Relaxed structures: WSSe on PtSeS

In the stack, the two sheets are strained by up to about 3% to share a cell.

The stack (Pt7S16Se16W9), relaxed in r2SCAN+rVV10:
48
Lattice="9.6277 0 0 -4.8138 8.3378 0 0 0 23.2393" pbc="T T F"
Se 2.063 0.397 7.018
Se 8.252 1.588 7.018
Se 4.814 2.779 7.014
Se 1.376 3.97 7.017
Se -2.063 5.161 7.017
Se 4.126 6.352 7.017
Se 0.687 7.544 7.018
Pt 0 -0.001 8.354
Pt 6.188 1.192 8.352
Pt 2.752 2.382 8.351
Pt -0.687 3.574 8.353
Pt 5.501 4.764 8.351
Pt 2.062 5.955 8.353
Pt -1.375 7.146 8.354
S 4.126 0.792 9.562
S 0.693 1.985 9.553
S 6.876 3.181 9.561
S 3.44 4.367 9.563
S 0.003 5.56 9.565
S -3.441 6.743 9.56
S 2.745 7.944 9.558
Se 0.307 2.023 13.007
Se 3.517 2.026 12.995
Se 6.729 2.017 12.998
Se -1.297 4.802 12.994
Se 1.911 4.803 12.994
Se 5.125 4.803 12.992
Se -2.896 7.588 13
Se 0.311 7.58 12.992
Se 3.525 7.578 13.002
W 0.311 0.17 14.714
W 3.521 0.171 14.709
W 6.729 0.167 14.71
W -1.297 2.95 14.712
W 5.124 2.95 14.708
W 1.914 2.951 14.711
W -2.899 5.729 14.709
W 0.309 5.728 14.709
W 3.52 5.727 14.71
S 3.52 2.024 16.25
S 6.728 2.022 16.249
S 1.914 4.803 16.25
S 5.124 4.802 16.249
S 0.309 7.581 16.249
S 0.31 2.024 16.252
S -1.296 4.803 16.25
S -2.898 7.582 16.25
S 3.519 7.58 16.252
